Relaxed point defects in Cd2GeSiP4 (I-4)

Each is one defect in a periodic cell, named by the atoms that it adds and removes. Nearby atoms may have rearranged, and its site needn't be the most stable one. Unless it was free, the lattice is the bulk crystal's, which may come from another functional.

One interstitial Se atom (Cd12Ge6P24SeSi6, charge -2), loosely relaxed in r2SCAN:
49
Lattice="2.8638 -8.5915 -5.3251 2.8638 8.5915 -5.3251 8.5915 -2.8638 5.3251" pbc="T T T"
Cd 5.997 -2.329 -8.36
P 4.279 1.27 -6.758
P 7.314 -1.173 -6.624
P 3.477 -5.209 -5.689
Cd 2.931 -2.789 -5.419
Ge 5.74 0.058 -5.384
Ge 5.693 -5.759 -5.307
Cd 8.641 -2.904 -5.299
Ge 11.469 -0.018 -5.312
P 12.567 -4.073 -4.065
P 4.69 4.368 -4.144
P 6.975 -4.293 -3.995
P 4.566 -1.426 -4.026
P 6.912 1.503 -3.982
P 4.666 -7.349 -3.891
P 10.188 -1.406 -3.923
Cd 2.908 -5.727 -2.89
Se 2.138 3.923 -2.904
Si 5.792 -2.85 -2.771
Cd 2.805 0.017 -2.77
Cd 8.611 -5.756 -2.675
Si 11.412 -2.798 -2.67
Si 5.691 2.923 -2.733
Si 11.356 2.887 -2.666
Cd 8.494 5.626 -2.711
Si 5.879 -8.678 -2.65
Cd 8.536 0.052 -2.639
P 9.891 -9.863 -1.493
P 4.39 -4.053 -1.541
P 4.283 1.69 -1.45
P 7.176 -7.405 -1.35
P 10.051 -4.063 -1.398
P 7.113 -1.683 -1.391
P 1.384 -1.649 -1.407
P 7.088 4.02 -1.362
P 9.997 1.707 -1.348
Ge 3.022 -2.806 -0.153
Cd 5.671 -5.761 -0.11
Cd 5.756 0.101 -0.085
Ge 8.514 -2.952 -0.009
Cd 11.41 0.025 -0.037
Ge 8.556 2.859 0.061
P 7.272 -4.398 1.323
P 9.666 -1.472 1.291
P 4.196 -1.386 1.281
P 9.711 -7.033 1.384
P 7.387 1.362 1.406
Si 8.654 0.026 2.772
Cd 8.614 -2.732 5.217

One interstitial Se atom (Cd12Ge6P24SeSi6), loosely relaxed in r2SCAN:
49
Lattice="2.8638 -8.5915 -5.3251 2.8638 8.5915 -5.3251 8.5915 -2.8638 5.3251" pbc="T T T"
Cd 6.046 -2.123 -8.415
P 4.262 1.2 -6.722
P 7.34 -1.144 -6.584
P 3.813 -4.884 -6.279
Cd 8.568 2.828 -5.377
Cd 8.639 -2.945 -5.325
Ge 5.735 0.027 -5.347
Ge 11.438 -0.042 -5.343
Ge 5.697 -5.852 -5.232
P 12.538 -4.081 -4.112
P 4.638 4.336 -4.092
P 6.916 -4.278 -4.016
P 4.542 -1.448 -4.001
P 6.902 1.494 -3.972
P 4.525 -7.301 -3.879
P 10.17 -1.421 -3.947
Cd 2.866 -5.726 -2.681
Cd 8.596 -5.709 -2.701
Si 5.756 -2.86 -2.734
Si 11.409 -2.806 -2.698
Cd 2.828 0.021 -2.738
Cd 8.535 0.043 -2.657
Si 11.427 2.835 -2.695
Si 5.677 2.887 -2.705
Se 2.318 4.134 -2.666
Cd 8.467 5.584 -2.744
Si 5.816 -8.614 -2.633
P 9.874 -9.948 -1.452
P 4.384 -4.062 -1.459
P 7.185 -7.37 -1.383
P 10.031 -4.038 -1.416
P 1.403 -1.677 -1.433
P 7.102 -1.67 -1.387
P 4.277 1.664 -1.408
P 10.05 1.661 -1.371
P 7.098 3.98 -1.364
Ge 2.96 -2.83 -0.124
Cd 5.727 0.044 -0.051
Cd 11.473 0.01 -0.053
Cd 11.389 -5.599 0.03
Ge 8.54 -2.898 -0.023
Ge 8.593 2.822 0.02
P 9.784 -7.141 1.348
P 7.355 -4.387 1.322
P 4.109 -1.385 1.313
P 9.738 -1.416 1.288
P 7.374 1.375 1.389
Si 8.448 -0.144 2.66
Cd 8.627 -2.799 5.196

One interstitial Se atom (Cd12Ge6P24SeSi6, charge +2), loosely relaxed in r2SCAN:
49
Lattice="2.8638 -8.5915 -5.3251 2.8638 8.5915 -5.3251 8.5915 -2.8638 5.3251" pbc="T T T"
Cd 5.424 -3.105 -8.156
Si 8.437 -0.166 -8.05
P 7.181 -1.691 -7.027
P 4.432 1.136 -6.681
P 4.174 -4.541 -6.546
P 9.379 0.936 -6.224
Ge 5.904 -0.397 -5.658
Cd 2.952 2.816 -5.373
Ge 5.697 -5.757 -5.265
Cd 2.868 -2.832 -5.162
Cd 8.556 -2.844 -5.187
Ge 11.369 -0.023 -5.196
P 7.798 0.569 -4.669
Se 6.444 2.415 -4.441
P 4.459 -7.233 -3.953
P 12.661 -4.246 -3.984
P 4.616 -1.343 -3.99
P 4.483 4.375 -4.029
P 6.859 -4.263 -3.87
P 10.308 -1.568 -3.833
Cd 8.78 -5.388 -2.755
Cd 2.859 -5.695 -2.69
Si 5.733 -2.733 -2.682
Cd 2.909 0.142 -2.735
Si 11.562 -2.901 -2.594
Si 5.641 3.215 -2.462
Cd 8.825 -0.1 -2.404
P 4.258 -3.884 -1.489
P 9.926 -9.719 -1.352
P 1.41 -1.526 -1.433
P 4.348 1.77 -1.355
P 7.123 -1.596 -1.312
P 10.095 1.735 -1.295
P 10.142 -3.985 -1.212
P 7.16 4.204 -1.231
Cd 6.029 -5.175 -0.299
Ge 2.832 -2.714 -0.034
Cd 5.747 0.115 -0.017
Ge 8.567 2.881 0.042
Ge 8.634 -2.737 0.067
P 4.121 -1.314 1.309
P 9.719 -7.096 1.412
P 7.447 -4.182 1.445
P 9.786 -1.236 1.403
P 7.336 1.455 1.439
Si 8.589 -5.663 2.696
Cd 5.666 -2.804 2.662
Si 8.524 0.054 2.749
Cd 8.521 -2.816 5.262

One interstitial Se atom (Cd12Ge6P24SeSi6, charge +4), relaxed in r2SCAN:
49
Lattice="2.8638 -8.5915 -5.3251 2.8638 8.5915 -5.3251 8.5915 -2.8638 5.3251" pbc="T T T"
Cd 7.351 -2.72 -7.898
P 4.195 1.213 -6.79
P 3.994 -4.563 -6.694
P 7.486 -0.821 -6.302
Ge 5.542 0.042 -5.371
Ge 5.666 -5.701 -5.337
Cd 2.869 8.49 -5.268
Cd 8.619 -2.935 -5.165
P 4.951 3.619 -4.387
P 6.471 1.986 -4.293
P 4.438 -7.154 -3.98
P 12.541 -4.388 -3.955
P 6.884 -4.265 -3.998
P 10.366 -1.578 -4.038
P 4.465 -1.436 -3.974
Se 2.081 5.088 -3.202
Si 5.716 -2.834 -2.754
Si 5.745 -8.407 -2.65
Cd 2.817 -5.686 -2.698
Cd 8.614 -5.684 -2.734
Cd 2.738 -0.07 -2.67
Si 11.409 -2.92 -2.601
Cd 8.769 -0.237 -2.605
Si 5.665 2.772 -2.375
P 4.403 -4.088 -1.473
P 9.961 1.656 -1.489
P 7.239 -7.318 -1.407
P 9.969 -4.058 -1.375
P 7.051 -1.626 -1.41
P 10.031 -9.899 -1.324
P 1.32 -1.757 -1.349
P 4.179 1.573 -1.303
P 7.082 4.084 -1.344
Ge 2.923 -2.934 -0.167
Cd 5.819 -5.72 -0.069
Cd 11.264 -0.062 -0.113
Ge 8.448 2.741 -0.066
Ge 8.613 -8.598 -0.043
Cd 11.344 -5.63 0.045
Ge 8.51 -2.854 -0.03
Cd 5.599 -0.109 0.025
P 9.762 -7.129 1.341
P 9.737 -1.441 1.347
P 7.263 1.31 1.332
P 7.336 -4.309 1.352
P 3.889 -1.469 1.444
Si 8.539 -5.743 2.59
Cd 5.691 -2.86 2.622
Si 8.437 -0.131 2.597

One interstitial Se atom (Cd12Ge6P24SeSi6, charge -1, atomic moments summing to 0.5 μB), relaxed in r2SCAN:
49
Lattice="2.8638 -8.5915 -5.3251 2.8638 8.5915 -5.3251 8.5915 -2.8638 5.3251" pbc="T T T"
Cd 5.73 -0.046 -10.573
Cd 5.679 -3.082 -8.204
Si 8.623 -0.059 -8.008
P 7.223 -1.452 -7.009
P 4.024 1.136 -6.931
P 4.25 -4.513 -6.641
Ge 5.329 -0.576 -5.9
Se 6.406 1.49 -5.393
Ge 5.715 -5.715 -5.273
Cd 8.396 -2.766 -5.264
Ge 11.455 0.013 -5.311
Cd 2.946 2.755 -5.33
Cd 2.898 -2.829 -5.243
P 10.125 -1.429 -4.047
P 4.621 4.147 -4.005
P 4.537 -7.212 -3.922
P 12.596 -4.277 -3.937
P 6.893 -4.246 -3.887
P 4.53 -1.435 -3.829
P 7.365 1.79 -3.443
Si 11.24 -2.905 -2.8
Cd 8.566 -5.758 -2.658
Cd 2.849 -5.72 -2.67
Si 5.716 -2.837 -2.598
Cd 2.914 0.073 -2.564
Si 11.508 2.882 -2.587
Cd 8.569 5.758 -2.564
Si 5.822 3.026 -2.474
Cd 8.771 -0.054 -2.448
P 10.091 -9.794 -1.294
P 7.126 -7.423 -1.349
P 4.392 -4.084 -1.315
P 10.014 -4.117 -1.346
P 1.461 -1.653 -1.305
P 7.177 -1.677 -1.308
P 4.381 1.755 -1.295
P 10.178 1.696 -1.221
P 7.113 4.227 -1.132
Cd 5.999 -5.582 0.041
Ge 2.925 -2.884 0.037
Cd 5.765 0.015 -0.031
Ge 8.586 2.86 0.027
Ge 8.65 -2.852 0.057
P 4.153 -1.383 1.34
P 9.785 -7.092 1.385
P 9.839 -1.366 1.42
P 7.394 1.381 1.398
P 7.484 -4.227 1.521
Si 8.597 0 2.707

One interstitial Se atom (Cd12Ge6P24SeSi6, charge +1, atomic moments summing to 0.6 μB), loosely relaxed in r2SCAN:
49
Lattice="2.8638 -8.5915 -5.3251 2.8638 8.5915 -5.3251 8.5915 -2.8638 5.3251" pbc="T T T"
Cd 5.999 -2.138 -8.367
P 4.293 1.178 -6.759
P 7.336 -1.153 -6.58
P 3.923 -4.808 -6.37
Cd 8.575 2.842 -5.353
Cd 8.634 -2.942 -5.296
Ge 5.726 0.015 -5.336
Ge 11.435 -0.007 -5.332
Ge 5.719 -5.842 -5.221
P 12.53 -4.109 -4.094
P 4.639 4.251 -4.095
P 6.905 -4.265 -3.984
P 4.528 -1.449 -3.991
P 10.185 -1.411 -3.952
P 6.899 1.491 -3.975
P 4.521 -7.279 -3.885
Se 2.323 4.022 -2.874
Cd 2.877 -5.707 -2.684
Cd 8.589 -5.708 -2.698
Si 5.727 -2.856 -2.704
Si 11.399 -2.809 -2.699
Cd 2.823 0.018 -2.728
Cd 8.536 0.035 -2.664
Si 5.702 2.852 -2.658
Cd 8.503 5.614 -2.717
Si 5.806 -8.593 -2.622
P 9.917 -9.897 -1.41
P 7.174 -7.351 -1.371
P 4.36 -4.064 -1.413
P 10.024 -4.037 -1.42
P 1.394 -1.659 -1.406
P 7.095 -1.657 -1.391
P 4.276 1.649 -1.393
P 10.051 1.661 -1.391
P 7.105 4.002 -1.351
Cd 11.453 -0.059 -0.164
Ge 2.942 -2.8 -0.085
Cd 11.386 -5.594 0.019
Ge 8.523 -2.903 -0.043
Cd 5.713 0.024 -0.043
Ge 8.59 2.815 0.004
P 9.8 -7.128 1.349
P 7.361 -4.375 1.335
P 9.732 -1.436 1.276
P 4.103 -1.379 1.352
P 7.356 1.383 1.371
Si 8.579 -5.742 2.632
Si 8.438 -0.131 2.618
Cd 8.613 -2.808 5.232

One interstitial Se atom (Cd12Ge6P24SeSi6, charge +3, atomic moments summing to 0.6 μB), loosely relaxed in r2SCAN:
49
Lattice="2.8638 -8.5915 -5.3251 2.8638 8.5915 -5.3251 8.5915 -2.8638 5.3251" pbc="T T T"
Cd 5.411 -3.125 -8.163
Si 8.446 -0.141 -8.093
P 7.173 -1.664 -7.045
P 4.381 1.195 -6.679
P 4.174 -4.547 -6.548
P 9.362 0.902 -6.238
Ge 5.797 -0.387 -5.694
Ge 5.701 -5.756 -5.268
Cd 2.917 2.879 -5.321
Cd 2.849 -2.851 -5.167
Cd 8.538 -2.865 -5.194
Ge 11.37 -0.032 -5.197
P 7.768 0.506 -4.702
Se 6.527 2.416 -4.41
P 4.449 -7.223 -3.966
P 12.664 -4.216 -3.96
P 4.588 -1.357 -3.994
P 4.564 4.389 -3.974
P 6.857 -4.269 -3.863
P 10.281 -1.571 -3.856
Cd 2.866 -5.685 -2.69
Cd 8.79 -5.381 -2.748
Si 5.733 -2.728 -2.685
Cd 2.892 0.126 -2.732
Si 11.53 -2.881 -2.578
Cd 8.828 -0.09 -2.4
Si 5.674 3.158 -2.417
P 4.277 -3.9 -1.486
P 9.923 -9.724 -1.351
P 1.41 -1.541 -1.423
P 7.126 -1.589 -1.319
P 4.342 1.742 -1.347
P 10.075 1.76 -1.296
P 10.139 -3.978 -1.195
P 7.176 4.206 -1.23
Cd 6.118 -5.198 -0.391
Ge 2.876 -2.697 -0.042
Cd 5.77 0.117 -0.013
Ge 8.634 -2.724 0.07
Ge 8.564 2.899 0.075
P 4.145 -1.309 1.314
P 9.712 -7.109 1.416
P 7.446 -4.19 1.423
P 9.787 -1.237 1.418
P 7.334 1.459 1.451
Cd 5.685 -2.816 2.649
Si 8.587 -5.661 2.69
Si 8.516 0.05 2.753
Cd 8.524 -2.816 5.254
